Relaxed point defects in LiCu4Mg10In5Te20 (I-4)

Each is one defect in a periodic cell, named by the atoms that it adds and removes. Nearby atoms may have rearranged, and its site needn't be the most stable one. Unless it was free, the lattice is the bulk crystal's, which may come from another functional.

Te in place of one Li atom (Cu8In10LiMg20Te41, charge -3), loosely relaxed in r2SCAN+rVV10:
80
Lattice="0 0 12.6682 14.182 0 0 0 14.182 0" pbc="T T T"
Mg 4.184 1.355 0.045
Cu 2.867 5.594 0.03
Cu 5.67 11.341 0.028
Cu 8.483 2.762 0.098
Cu 11.396 8.592 0.091
Mg 9.964 12.737 0.205
Te 6.428 2.107 1.526
Te 10.585 3.426 1.467
Te 0.845 4.989 1.521
Te 4.903 6.307 1.488
Te 9.357 7.78 1.49
Te 13.448 9.254 1.514
Te 3.669 10.669 1.529
Te 2.04 0.584 1.596
Te 7.668 11.93 1.573
Te 12.251 13.444 1.584
Mg 0.156 7.161 3.067
Mg 11.384 1.343 3.171
In 1.446 2.79 3.178
Mg 5.67 4.199 3.164
In 10.001 5.576 3.154
In 4.309 8.493 3.168
Mg 8.522 9.837 3.171
In 7.102 14.145 3.215
In 12.761 11.345 3.281
Mg 2.88 12.739 3.253
Te 12.235 6.416 4.659
Te 7.812 4.842 4.765
Te 9.309 0.486 4.852
Te 13.441 2.242 4.876
Te 3.608 3.425 4.876
Te 2.153 7.908 4.867
Te 6.454 9.107 4.873
Te 10.583 10.555 4.866
Te 0.801 11.924 4.918
Te 4.936 13.57 4.942
Cu 12.978 4.448 6.154
Cu 9.995 12.605 6.301
Cu 4.179 1.415 6.411
Mg 2.936 5.683 6.363
Li 7.299 6.964 6.398
Mg 11.405 8.398 6.438
Cu 1.475 9.904 6.384
Mg 5.735 11.34 6.396
Mg 14.154 14.163 6.396
Mg 8.622 2.664 6.512
Te 10.688 4.298 7.336
Te 0.728 4.918 7.806
Te 12.03 13.187 7.799
Te 2.171 0.774 7.914
Te 6.219 2.057 7.871
Te 5.109 6.399 7.932
Te 13.653 9.212 7.876
Te 3.495 10.573 7.865
Te 7.946 12.139 7.873
Te 9.283 7.75 8.106
In 10.136 1.125 8.613
In 0.064 7.033 9.522
In 2.778 12.734 9.542
Mg 7.131 0.03 9.622
Mg 1.086 2.756 9.639
In 5.655 4.19 9.594
Mg 4.301 8.504 9.555
In 8.573 9.995 9.567
Mg 12.841 11.286 9.579
Te 12.206 2.893 9.725
Mg 10.183 5.522 9.705
Te 3.429 3.581 11.175
Te 7.907 4.764 11.213
Te 2.245 7.647 11.215
Te 6.377 9.321 11.228
Te 0.689 12.136 11.242
Te 4.983 13.33 11.188
Te 10.72 10.577 11.273
Te 9.105 0.667 11.413
Te 12.164 6.574 11.358
Te 13.867 1.688 11.769
Mg 12.842 4.102 12.556
Mg 7.148 7.034 12.64
Mg 1.47 9.919 12.621

Te in place of one Cu atom (Cu7In10Li2Mg20Te41, charge +1), loosely relaxed in r2SCAN+rVV10:
80
Lattice="0 0 12.6682 14.182 0 0 0 14.182 0" pbc="T T T"
Li 14.154 14.175 0.005
Mg 4.234 1.467 0.103
Te 5.294 12.144 0.616
Te 10.574 3.461 1.447
Te 4.877 6.313 1.421
Te 9.32 7.803 1.441
Te 6.542 2.165 1.467
Te 0.834 5.022 1.475
Te 13.33 9.156 1.492
Te 2.042 0.703 1.579
Te 12.069 13.479 1.566
Te 7.97 12.148 1.74
Te 3.161 10.545 1.82
Mg 5.677 4.239 3.111
In 9.961 5.631 3.103
Mg 0 7.075 3.142
Mg 11.332 1.428 3.185
In 1.406 2.894 3.203
In 4.254 8.323 3.23
Mg 8.567 9.79 3.192
In 12.773 11.316 3.197
In 7.143 0.177 3.332
Mg 2.792 12.883 3.312
Te 7.782 4.994 4.733
Te 13.408 2.257 4.838
Te 3.615 3.459 4.826
Te 12.108 6.253 4.798
Te 6.398 9.172 4.773
Te 2.049 7.845 4.875
Te 10.594 10.712 4.856
Te 0.712 11.958 4.925
Te 4.946 13.605 4.889
Te 9.338 0.643 4.967
Mg 14.123 0.034 6.33
Cu 4.247 1.456 6.321
Cu 12.735 4.262 6.317
Li 7.111 7.06 6.326
Mg 11.411 8.48 6.308
Cu 1.441 9.902 6.312
Mg 5.7 11.362 6.327
Cu 9.964 12.729 6.339
Mg 8.511 2.89 6.366
Mg 2.806 5.624 6.376
Te 2.211 0.782 7.756
Te 6.268 2.081 7.805
Te 10.746 3.62 7.827
Te 0.566 4.878 7.812
Te 9.248 7.701 7.832
Te 13.624 9.236 7.797
Te 3.483 10.506 7.769
Te 7.958 12.015 7.795
Te 11.945 13.411 7.84
Te 5.015 6.343 7.865
In 2.724 12.69 9.298
Mg 12.754 11.289 9.45
Mg 7.252 14.173 9.356
In 11.347 1.437 9.459
Mg 1.439 2.842 9.492
In 5.668 4.207 9.546
Mg 9.974 5.658 9.549
In 0.006 7.059 9.477
Mg 4.327 8.452 9.504
In 8.537 9.826 9.472
Te 4.893 13.728 10.844
Te 13.509 2.077 11.104
Te 2.2 7.654 11.13
Te 6.385 9.301 11.114
Te 10.699 10.491 11.145
Te 0.677 12.094 11.085
Te 9.182 0.819 11.152
Te 3.482 3.651 11.208
Te 7.867 4.817 11.173
Te 12.041 6.501 11.2
Mg 1.283 9.826 12.518
Mg 10.007 12.76 12.536
Mg 12.798 4.261 12.646
Mg 7.103 7.089 12.569
Cu 8.55 2.827 12.655
Cu 2.832 5.676 12.655
Cu 11.335 8.507 12.666

Te in place of one Mg atom (Cu8In10Li2Mg19Te41, charge +2), relaxed in r2SCAN+rVV10:
80
Lattice="0 0 12.6682 14.182 0 0 0 14.182 0" pbc="T T T"
Li 0.005 0 -0.001
Mg 4.264 1.407 0.02
Cu 8.532 2.838 0.004
Mg 7.097 7.09 0.001
Cu 5.659 11.341 0.008
Mg 9.923 12.779 0.02
Te 6.509 2.169 1.461
Te 10.564 3.477 1.467
Te 0.826 5.019 1.473
Te 4.851 6.331 1.464
Te 9.338 7.852 1.468
Te 13.359 9.168 1.473
Te 3.624 10.706 1.469
Te 7.68 12.015 1.464
Te 2.078 0.686 1.588
Te 12.108 13.504 1.585
In 7.092 0.002 3.126
Mg 5.685 4.249 3.117
In 9.925 5.657 3.107
Mg 0.004 7.093 3.14
In 4.259 8.523 3.106
Mg 8.5 9.932 3.118
Mg 11.262 1.408 3.18
In 1.492 2.905 3.167
In 12.671 11.28 3.157
Mg 2.934 12.781 3.175
Te 13.353 2.456 4.805
Te 7.775 5.003 4.76
Te 12.098 6.274 4.791
Te 2.092 7.907 4.794
Te 6.409 9.175 4.761
Te 0.829 11.711 4.793
Te 9.228 0.583 4.856
Te 3.623 3.498 4.861
Te 10.557 10.678 4.868
Te 4.959 13.597 4.862
Cu 4.358 1.478 6.28
Mg 8.465 2.825 6.302
Li 7.097 7.091 6.332
Mg 5.724 11.354 6.307
Cu 9.829 12.705 6.279
Te 0.022 14.153 6.336
Cu 12.708 4.36 6.388
Mg 2.832 5.719 6.358
Mg 11.362 8.459 6.361
Cu 1.479 9.821 6.391
Te 10.681 3.63 7.799
Te 0.588 4.962 7.808
Te 13.599 9.231 7.811
Te 3.502 10.563 7.802
Te 2.473 0.833 7.883
Te 6.276 2.095 7.87
Te 5.009 6.413 7.903
Te 9.18 7.78 7.904
Te 7.912 12.098 7.872
Te 11.731 13.361 7.859
Mg 7.088 0.003 9.521
In 11.279 1.509 9.501
Mg 1.404 2.932 9.491
Mg 9.933 5.689 9.547
In 0 7.096 9.542
Mg 4.249 8.5 9.548
Mg 12.773 11.258 9.49
In 2.901 12.681 9.509
In 5.661 4.263 9.558
In 8.522 9.928 9.56
Te 13.498 2.074 11.08
Te 0.679 12.105 11.081
Te 9.165 0.822 11.186
Te 3.48 3.621 11.196
Te 7.855 4.847 11.2
Te 12.015 6.504 11.204
Te 2.168 7.678 11.205
Te 6.332 9.332 11.203
Te 10.703 10.562 11.2
Te 5.017 13.357 11.193
Mg 12.78 4.261 12.647
Mg 1.408 9.922 12.647
Cu 2.843 5.655 12.66
Cu 11.342 8.526 12.659

Te in place of one Mg atom (Cu8In10Li2Mg19Te41, charge +1, atomic moments summing to 0.6 μB), relaxed in r2SCAN+rVV10:
80
Lattice="0 0 12.6682 14.182 0 0 0 14.182 0" pbc="T T T"
Mg 4.252 1.419 0.012
Cu 8.527 2.852 0.019
Cu 5.668 11.334 0.021
Mg 9.921 12.786 0.008
Te 4.857 6.341 1.448
Te 6.494 2.182 1.458
Te 10.569 3.477 1.471
Te 0.827 5.014 1.474
Te 9.338 7.856 1.472
Te 13.355 9.171 1.469
Te 3.625 10.705 1.472
Te 7.69 12.017 1.472
Te 2.069 0.723 1.574
Te 12.092 13.532 1.568
In 7.095 0.016 3.124
Mg 5.673 4.258 3.113
In 9.939 5.659 3.108
Mg 0.001 7.087 3.133
In 4.243 8.514 3.107
Mg 8.505 9.937 3.128
In 12.658 11.309 3.129
Mg 2.928 12.819 3.147
Mg 11.347 1.448 3.226
In 1.407 2.891 3.22
Te 7.774 5.007 4.75
Te 0.837 11.679 4.678
Te 9.238 0.604 4.831
Te 3.622 3.486 4.836
Te 12.103 6.266 4.799
Te 2.106 7.838 4.798
Te 6.402 9.174 4.755
Te 13.422 2.287 4.898
Te 10.559 10.697 4.866
Te 4.959 13.601 4.851
Cu 4.4 1.498 6.258
Mg 8.494 2.839 6.3
Cu 12.75 4.29 6.321
Li 7.1 7.091 6.33
Mg 11.372 8.469 6.348
Cu 1.465 9.803 6.311
Mg 5.672 11.34 6.301
Cu 9.753 12.715 6.252
Mg 2.853 5.67 6.368
Te 0.152 13.682 6.754
Te 10.703 3.655 7.786
Te 0.581 4.98 7.802
Te 13.603 9.267 7.795
Te 3.446 10.584 7.79
Te 2.52 0.887 7.905
Te 6.312 2.113 7.863
Te 5.011 6.426 7.911
Te 9.183 7.799 7.898
Te 7.846 12.098 7.859
Te 11.613 13.368 7.915
Mg 7.08 0.014 9.525
In 11.258 1.527 9.497
Mg 1.398 2.946 9.485
Mg 9.938 5.699 9.532
In 14.18 7.123 9.522
Mg 4.232 8.532 9.533
Mg 12.746 11.309 9.477
In 2.922 12.745 9.497
In 5.669 4.266 9.555
In 8.52 9.954 9.552
Te 13.491 2.079 11.071
Te 0.69 12.116 11.059
Te 9.15 0.837 11.197
Te 3.483 3.641 11.19
Te 7.865 4.858 11.196
Te 12.018 6.505 11.191
Te 2.163 7.696 11.202
Te 6.328 9.338 11.19
Te 10.698 10.553 11.21
Te 5.033 13.358 11.217
Mg 12.784 4.265 12.644
Mg 1.402 9.946 12.643
Cu 2.836 5.667 12.657
Mg 7.103 7.101 12.658
Cu 11.342 8.516 12.659
Li 0.008 14.179 12.66

Te in place of one In atom (Cu8In9Li2Mg20Te41, charge +1), relaxed in r2SCAN+rVV10:
80
Lattice="0 0 12.6682 14.182 0 0 0 14.182 0" pbc="T T T"
Mg 4.275 1.392 0.016
Mg 12.797 4.222 0.038
Mg 1.381 9.964 0.044
Cu 5.661 11.361 0.002
Mg 9.91 12.789 0.015
Cu 2.865 5.607 0.057
Cu 11.301 8.575 0.058
Te 6.512 2.16 1.469
Te 10.545 3.472 1.474
Te 0.829 5.003 1.525
Te 4.872 6.339 1.491
Te 9.301 7.84 1.489
Te 13.346 9.183 1.523
Te 3.641 10.708 1.472
Te 7.676 12.023 1.47
Te 2.092 0.68 1.564
Te 12.094 13.502 1.561
Mg 5.676 4.22 3.131
In 9.928 5.643 3.126
In 4.244 8.535 3.127
Mg 8.507 9.96 3.132
In 7.09 0 3.166
Mg 11.31 1.412 3.197
In 1.445 2.841 3.207
Mg 14.18 7.093 3.171
In 12.733 11.343 3.207
Mg 2.874 12.764 3.197
Te 13.431 2.203 4.837
Te 7.769 4.997 4.77
Te 12.089 6.252 4.811
Te 2.087 7.923 4.817
Te 6.411 9.174 4.764
Te 0.753 11.967 4.835
Te 9.251 0.579 4.863
Te 3.619 3.45 4.856
Te 10.562 10.726 4.858
Te 4.931 13.595 4.861
Cu 4.271 1.431 6.329
Mg 8.487 2.816 6.318
Cu 12.701 4.205 6.272
Mg 2.875 5.704 6.292
Li 7.093 7.088 6.347
Mg 11.312 8.472 6.291
Cu 1.475 9.969 6.283
Mg 5.701 11.358 6.313
Cu 9.915 12.746 6.334
Mg 0.005 14.177 6.356
Te 0.593 4.806 7.656
Te 13.584 9.377 7.665
Te 2.257 0.757 7.801
Te 6.268 2.08 7.832
Te 10.711 3.607 7.804
Te 3.474 10.576 7.802
Te 7.913 12.105 7.832
Te 11.932 13.424 7.801
Te 4.99 6.405 7.919
Te 9.193 7.782 7.917
Mg 7.091 0.001 9.499
In 11.31 1.421 9.46
Mg 1.44 2.823 9.473
In 5.665 4.221 9.54
Mg 9.921 5.653 9.523
Te 0.005 7.089 9.497
Mg 4.262 8.532 9.526
In 8.508 9.963 9.538
Mg 12.741 11.359 9.481
In 2.873 12.759 9.461
Te 13.492 2.102 11.082
Te 0.69 12.081 11.084
Te 9.168 0.822 11.167
Te 3.479 3.618 11.198
Te 7.85 4.84 11.195
Te 6.329 9.345 11.2
Te 10.693 10.564 11.196
Te 5.014 13.358 11.168
Te 11.907 6.507 11.337
Te 2.279 7.687 11.345
Mg 7.086 7.089 12.643
Li 0.004 0.002 12.654
Cu 8.526 2.824 12.664

Li in place of one Te atom (Cu8In10Li3Mg20Te39, charge +3), relaxed in r2SCAN+rVV10:
80
Lattice="0 0 12.6682 14.182 0 0 0 14.182 0" pbc="T T T"
Cu 8.512 2.807 0.03
Mg 12.765 4.281 0.026
Cu 2.906 5.705 0.027
Mg 7.182 7.101 0
Mg 1.412 9.895 0.013
Cu 5.72 11.312 0.044
Mg 9.842 12.747 0.139
Li 0.298 0.043 0.166
Te 10.546 3.516 1.47
Te 0.868 5.047 1.48
Te 4.938 6.315 1.454
Te 9.375 7.888 1.503
Te 13.369 9.187 1.483
Te 3.658 10.673 1.464
Te 12.182 13.526 1.516
Te 6.58 2.168 1.634
Te 7.666 11.976 1.571
Mg 11.274 1.445 3.134
In 9.967 5.691 3.141
In 4.306 8.454 3.109
Mg 5.714 4.308 3.187
Mg 0.013 7.162 3.167
Mg 8.544 9.907 3.222
In 12.721 11.29 3.178
In 7.151 14.129 3.264
In 1.249 3.437 3.679
Mg 3.103 12.049 3.737
Te 7.819 5.044 4.811
Te 12.144 6.27 4.818
Te 2.134 7.919 4.808
Te 6.383 9.236 4.807
Te 9.327 0.579 4.913
Te 13.342 2.17 4.9
Te 10.607 10.748 4.904
Te 0.658 11.996 4.891
Te 4.945 13.664 4.939
Te 3.672 3.496 4.96
Mg 8.52 2.841 6.325
Cu 12.811 4.275 6.314
Mg 11.418 8.494 6.339
Cu 1.541 9.98 6.255
Mg 2.885 5.774 6.444
Li 7.185 7.168 6.354
Mg 5.769 11.418 6.412
Cu 10.04 12.77 6.402
Mg 0.035 0.018 6.456
Cu 4.302 1.483 6.452
Te 13.726 9.176 7.735
Te 10.751 3.714 7.785
Te 0.632 4.901 7.821
Te 3.501 10.6 7.818
Te 2.272 0.802 7.86
Te 6.326 2.114 7.897
Te 5.082 6.501 7.915
Te 9.266 7.83 7.943
Te 8.013 12.123 7.854
Te 12.002 13.438 7.96
In 11.276 1.576 9.424
Mg 12.85 11.137 9.394
In 2.888 12.78 9.445
Mg 1.438 2.858 9.512
In 5.7 4.329 9.518
In 0.028 7.059 9.518
Mg 7.157 14.156 9.507
Mg 9.962 5.718 9.583
Mg 4.28 8.558 9.58
In 8.58 9.986 9.569
Te 0.705 12.113 11.124
Te 9.231 0.805 11.219
Te 13.512 2.053 11.167
Te 3.502 3.674 11.204
Te 7.877 4.828 11.215
Te 12.054 6.524 11.226
Te 2.19 7.681 11.208
Te 6.4 9.341 11.214
Te 10.783 10.63 11.224
Te 5.054 13.293 11.184
Li 12.324 13.515 11.175
Mg 4.912 1.602 12.255
Cu 11.362 8.556 12.663

Li in place of one Te atom (Cu8In10Li3Mg20Te39, charge -3), relaxed in r2SCAN+rVV10:
80
Lattice="0 0 12.6682 14.182 0 0 0 14.182 0" pbc="T T T"
Mg 4.359 1.284 0.009
Mg 12.923 4.214 0.046
Cu 2.864 5.58 0.013
Mg 9.975 12.865 0.091
Li 14.105 13.917 0.058
Mg 1.398 9.149 0.556
Li 12.706 9.316 0.61
Te 2.123 0.602 1.517
Te 6.574 2.161 1.485
Te 10.605 3.535 1.459
Te 4.887 6.376 1.484
Te 3.647 10.643 1.485
Te 7.69 12.028 1.467
Te 0.865 5.09 1.575
Te 9.316 7.942 1.55
Te 12.011 13.578 1.733
Mg 0.049 7.628 2.769
In 12.815 10.859 2.885
In 1.451 2.822 3.111
Mg 5.741 4.275 3.094
In 10.086 5.715 3.139
In 4.273 8.557 3.215
Mg 2.815 12.688 3.224
In 7.142 14.174 3.207
Mg 11.311 1.487 3.264
Mg 8.578 10.099 3.27
Te 7.877 5.017 4.737
Te 12.273 6.449 4.712
Te 13.451 2.298 4.848
Te 3.658 3.52 4.754
Te 2.067 7.935 4.818
Te 6.457 9.227 4.833
Te 0.677 11.946 4.786
Te 4.933 13.624 4.83
Te 9.274 0.609 4.962
Te 10.604 10.818 4.953
Cu 4.336 1.529 6.248
Cu 12.817 4.395 6.235
Mg 0.105 0.032 6.293
Mg 2.822 5.699 6.272
Li 7.156 7.087 6.329
Mg 11.37 8.582 6.327
Cu 1.539 10.011 6.288
Mg 8.543 2.87 6.381
Mg 5.611 11.4 6.382
Cu 9.999 12.786 6.485
Te 2.319 0.881 7.683
Te 6.312 2.107 7.845
Te 10.821 3.654 7.798
Te 0.611 4.977 7.812
Te 5.026 6.384 7.849
Te 13.656 9.339 7.789
Te 7.88 12.173 7.844
Te 9.229 7.773 7.93
Te 3.442 10.704 7.872
Te 12.085 13.398 7.919
Mg 1.491 2.833 9.389
Mg 4.238 8.588 9.379
In 11.414 1.444 9.483
In 5.654 4.243 9.546
In 0.101 7.198 9.461
In 8.385 9.976 9.484
Mg 10.002 5.667 9.55
Mg 6.994 14.174 9.584
Mg 12.956 11.298 9.653
In 2.127 12.782 9.745
Te 9.198 0.841 11.128
Te 13.614 2.023 11.131
Te 2.323 7.561 11.097
Te 10.573 10.615 11.099
Te 4.892 13.307 11.104
Te 3.526 3.549 11.226
Te 7.879 4.885 11.194
Te 12.124 6.482 11.209
Te 6.266 9.324 11.181
Cu 10.625 8.295 12.101
Te 0.052 11.249 12.057
Cu 8.58 2.843 12.653
Mg 7.102 7.134 12.667
Cu 5.642 11.393 12.655

Li in place of one Te atom (Cu8In10Li3Mg20Te39, charge -2, atomic moments summing to 0.3 μB), relaxed in r2SCAN+rVV10:
80
Lattice="0 0 12.6682 14.182 0 0 0 14.182 0" pbc="T T T"
Mg 4.348 1.291 0
Mg 12.897 4.204 0.028
Cu 2.872 5.576 0.024
Mg 9.969 12.836 0.084
Li 14.09 13.933 0.104
Mg 1.533 9.307 0.461
Li 12.659 9.371 0.525
Te 2.094 0.695 1.538
Te 6.567 2.154 1.477
Te 10.606 3.484 1.453
Te 4.893 6.376 1.482
Te 3.694 10.685 1.535
Te 7.68 12.027 1.461
Te 0.829 5.142 1.553
Te 9.316 7.905 1.554
Te 12.022 13.401 1.788
Mg 0.001 7.584 2.914
In 12.925 10.756 3.001
Mg 5.744 4.266 3.085
In 10.068 5.661 3.135
Mg 11.326 1.404 3.234
In 1.441 2.9 3.155
In 4.33 8.552 3.217
Mg 8.581 10.084 3.243
Mg 2.818 12.767 3.224
In 7.144 14.175 3.2
Te 7.865 5.005 4.742
Te 12.239 6.425 4.736
Te 13.432 2.308 4.824
Te 3.658 3.551 4.764
Te 2.086 7.964 4.791
Te 6.485 9.226 4.849
Te 0.712 11.964 4.808
Te 4.941 13.641 4.834
Te 9.28 0.602 4.948
Te 10.64 10.787 4.916
Cu 4.337 1.544 6.247
Mg 0.096 0.064 6.295
Cu 12.806 4.373 6.256
Mg 2.81 5.721 6.286
Li 7.149 7.073 6.347
Cu 1.55 10.01 6.292
Mg 8.546 2.858 6.381
Mg 11.361 8.572 6.353
Mg 5.624 11.411 6.376
Cu 10.028 12.775 6.441
Te 2.316 0.896 7.672
Te 6.312 2.103 7.846
Te 10.814 3.655 7.814
Te 0.605 4.97 7.818
Te 13.664 9.338 7.776
Te 7.907 12.173 7.819
Te 5.008 6.4 7.866
Te 9.223 7.765 7.939
Te 3.463 10.689 7.864
Te 12.086 13.406 7.901
Mg 1.485 2.826 9.401
Mg 4.237 8.596 9.412
In 11.398 1.435 9.481
In 5.65 4.24 9.539
In 0.085 7.196 9.452
In 8.373 9.977 9.468
Mg 9.997 5.669 9.57
Mg 12.971 11.313 9.62
Mg 6.981 14.156 9.581
In 2.098 12.768 9.664
Te 9.195 0.821 11.134
Te 13.599 2.007 11.135
Te 2.298 7.556 11.123
Te 10.575 10.615 11.07
Te 4.838 13.311 11.082
Te 3.519 3.56 11.225
Te 7.872 4.875 11.196
Te 12.127 6.504 11.229
Te 6.273 9.333 11.191
Te 0.056 11.269 12.044
Cu 10.587 8.303 12.093
Cu 8.571 2.83 12.645
Cu 5.639 11.419 12.625
Mg 7.105 7.127 12.652

Cu in place of one Te atom (Cu9In10Li2Mg20Te39, charge +1), relaxed in r2SCAN+rVV10:
80
Lattice="0 0 12.6682 14.182 0 0 0 14.182 0" pbc="T T T"
Mg 7.077 7.103 -0.001
Cu 5.688 11.343 0.023
Mg 10.01 12.825 0.016
Cu 2.79 5.667 0.069
Li 0.296 0.134 0.228
Te 10.567 3.468 1.443
Te 7.742 12.04 1.444
Te 4.82 6.422 1.491
Te 9.336 7.832 1.465
Te 13.414 9.059 1.469
Te 3.592 10.884 1.478
Te 6.527 2.229 1.551
Te 0.899 4.731 1.552
Te 12.292 13.485 1.666
In 1.599 2.228 2.909
In 9.931 5.634 3.116
Mg 0.054 6.901 3.109
In 4.191 8.645 3.112
Mg 8.504 9.926 3.107
Mg 2.716 13.033 3.103
Mg 11.304 1.446 3.235
Mg 5.597 4.319 3.18
In 12.726 11.132 3.207
In 7.083 14.16 3.158
Cu 0.194 0.079 3.299
Te 3.502 3.393 4.742
Te 6.382 9.228 4.747
Te 13.448 2.233 4.81
Te 7.774 4.996 4.777
Te 12.102 6.244 4.801
Te 2.033 7.962 4.783
Te 0.711 12.028 4.809
Te 4.854 13.649 4.785
Te 9.239 0.556 4.858
Te 10.547 10.684 4.871
Mg 2.764 5.655 6.211
Cu 4.272 1.491 6.295
Mg 8.492 2.807 6.322
Li 7.102 7.126 6.323
Mg 5.646 11.413 6.276
Cu 9.931 12.731 6.333
Mg 14.095 0.056 6.397
Cu 12.72 4.3 6.369
Mg 11.372 8.457 6.352
Cu 1.444 9.906 6.368
Te 2.24 0.779 7.764
Te 6.26 2.077 7.831
Te 10.726 3.571 7.822
Te 0.588 4.938 7.79
Te 4.935 6.416 7.797
Te 13.583 9.308 7.827
Te 3.459 10.601 7.805
Te 7.905 12.082 7.799
Te 9.192 7.781 7.929
Te 11.913 13.387 7.861
Mg 1.41 2.852 9.44
In 2.82 12.79 9.434
In 11.356 1.416 9.502
In 5.655 4.294 9.453
Mg 9.952 5.648 9.535
In 0.007 7.106 9.485
Mg 4.22 8.499 9.502
Mg 7.143 14.166 9.464
In 8.523 9.964 9.554
Mg 12.788 11.353 9.55
Te 13.549 2.055 11.142
Te 5.029 13.321 11.128
Te 9.183 0.83 11.191
Te 3.464 3.702 11.156
Te 7.816 4.863 11.168
Te 12.035 6.489 11.182
Te 2.164 7.669 11.201
Te 6.308 9.337 11.178
Te 10.712 10.559 11.234
Te 0.715 12.187 11.184
Mg 4.773 1.594 12.257
Mg 1.437 9.935 12.642
Cu 8.507 2.859 12.659
Mg 12.834 4.27 12.662
Cu 11.363 8.498 12.667

Cu in place of one Te atom (Cu9In10Li2Mg20Te39, charge -1), loosely relaxed in r2SCAN+rVV10:
80
Lattice="0 0 12.6682 14.182 0 0 0 14.182 0" pbc="T T T"
Mg 12.749 4.271 0.043
Cu 2.856 5.641 0.034
Mg 7.157 7.062 0.04
Cu 11.383 8.558 0.029
Mg 4.347 1.344 0.105
Cu 8.446 2.766 0.088
Mg 1.594 9.953 0.062
Li 13.948 14.095 0.129
Te 3.974 10.78 1.414
Te 2.039 0.638 1.542
Te 10.503 3.518 1.51
Te 0.827 5.004 1.524
Te 4.885 6.325 1.504
Te 9.335 7.987 1.518
Te 13.444 9.235 1.484
Cu 7.151 12.215 1.538
Te 11.626 13.367 1.463
Te 6.548 1.958 1.643
Mg 8.371 10.372 2.841
Mg 5.69 4.136 3.103
In 9.922 5.743 3.138
In 4.312 8.558 3.13
In 12.674 11.399 3.148
Mg 11.226 1.361 3.178
In 1.419 2.814 3.205
Mg 0.013 7.123 3.156
Mg 2.968 12.768 3.202
In 7.247 13.795 3.446
Te 6.493 9.333 4.69
Te 13.378 2.201 4.817
Te 7.742 5.041 4.758
Te 12.121 6.265 4.831
Te 2.117 7.968 4.809
Te 10.476 10.759 4.773
Te 0.741 11.982 4.765
Te 3.587 3.47 4.854
Te 4.828 13.686 5.034
Te 9.305 0.689 5.056
Mg 11.342 8.543 6.247
Cu 12.735 4.22 6.334
Mg 2.786 5.694 6.309
Li 7.062 7.186 6.271
Cu 1.39 9.987 6.288
Mg 5.63 11.409 6.348
Mg 0.003 14.177 6.34
Mg 8.48 2.926 6.4
Cu 9.97 12.741 6.366
Cu 4.152 1.525 6.463
Te 0.573 4.924 7.827
Te 9.232 7.689 7.823
Te 13.57 9.278 7.783
Te 3.405 10.59 7.823
Te 7.922 12.074 7.832
Te 2.163 0.796 7.919
Te 6.244 2.114 7.871
Te 10.744 3.588 7.893
Te 4.98 6.367 7.862
Te 11.984 13.385 7.868
In 8.581 9.865 9.434
Mg 7.119 0.008 9.489
In 11.278 1.356 9.546
In 14.157 7.118 9.501
Mg 4.161 8.469 9.458
Mg 12.795 11.314 9.533
In 2.882 12.776 9.53
Mg 1.382 2.883 9.574
In 5.654 4.244 9.589
Mg 9.956 5.654 9.58
Te 6.376 9.123 11.004
Te 13.452 2.069 11.183
Te 7.864 4.801 11.24
Te 12.023 6.521 11.233
Te 2.162 7.661 11.216
Te 10.674 10.524 11.164
Te 0.718 12.072 11.182
Te 5.101 13.288 11.207
Te 9.126 0.742 11.259
Te 3.503 3.579 11.267
Cu 6.141 11.207 12.405
Mg 9.181 12.384 12.654

Cu in place of one Te atom (Cu9In10Li2Mg20Te39, charge -3), loosely relaxed in r2SCAN+rVV10:
80
Lattice="0 0 12.6682 14.182 0 0 0 14.182 0" pbc="T T T"
Cu 8.473 2.754 0.032
Mg 12.752 4.263 0.001
Mg 7.157 6.992 0.03
Cu 11.33 8.561 0.027
Mg 1.536 10.037 0.014
Cu 7.031 10.573 0.083
Mg 9.255 12.434 0.102
Li 14.029 14.001 0.05
Mg 4.5 1.299 0.179
Cu 7.084 12.376 1.445
Te 2.086 0.64 1.531
Te 10.514 3.503 1.472
Te 0.819 4.994 1.486
Te 4.834 6.388 1.477
Te 9.314 7.902 1.526
Te 13.408 9.232 1.471
Te 3.878 10.727 1.481
Te 11.689 13.382 1.464
Te 6.542 2.335 1.703
Mg 8.215 10.364 2.649
In 9.925 5.69 3.144
Mg 14.169 7.106 3.115
Mg 11.177 1.359 3.158
In 1.416 2.803 3.177
Mg 5.64 4.38 3.222
In 4.214 8.567 3.172
In 12.625 11.367 3.164
Mg 2.925 12.742 3.217
In 7.125 14.054 3.216
Te 13.316 2.244 4.74
Te 6.475 9.273 4.659
Te 10.37 10.736 4.712
Te 12.117 6.281 4.831
Te 2.03 7.918 4.821
Te 0.672 11.979 4.769
Te 3.553 3.506 4.855
Te 7.784 5.052 4.867
Te 9.225 0.651 4.992
Te 4.849 13.675 4.985
Mg 11.324 8.585 6.215
Mg 14.053 0.028 6.283
Cu 12.722 4.229 6.329
Mg 2.73 5.688 6.342
Li 7.039 7.204 6.33
Cu 1.342 9.967 6.282
Mg 5.567 11.338 6.31
Cu 9.867 12.705 6.346
Cu 4.088 1.501 6.424
Mg 8.427 2.834 6.441
Te 1.976 0.885 7.738
Te 9.242 7.726 7.822
Te 13.516 9.328 7.795
Te 3.357 10.597 7.762
Te 6.171 2.016 7.912
Te 10.725 3.565 7.869
Te 0.525 4.948 7.865
Te 4.936 6.36 7.889
Te 7.825 12.082 7.854
Te 11.9 13.362 7.851
Mg 4.074 8.546 9.393
In 8.605 9.909 9.443
Mg 1.381 2.839 9.513
Mg 9.95 5.655 9.537
In 14.132 7.169 9.493
In 3.477 13.118 9.523
In 11.288 1.351 9.557
In 5.617 4.204 9.572
Mg 12.905 11.409 9.596
Mg 6.927 14.078 9.661
Te 6.396 8.992 10.933
Te 0.917 12.139 11.056
Te 9.133 0.724 11.223
Te 13.475 2.054 11.181
Te 7.866 4.769 11.173
Te 11.996 6.522 11.217
Te 2.138 7.676 11.211
Te 10.698 10.571 11.178
Te 3.501 3.493 11.268
Te 5.753 13.135 11.985
Cu 2.847 5.607 12.638
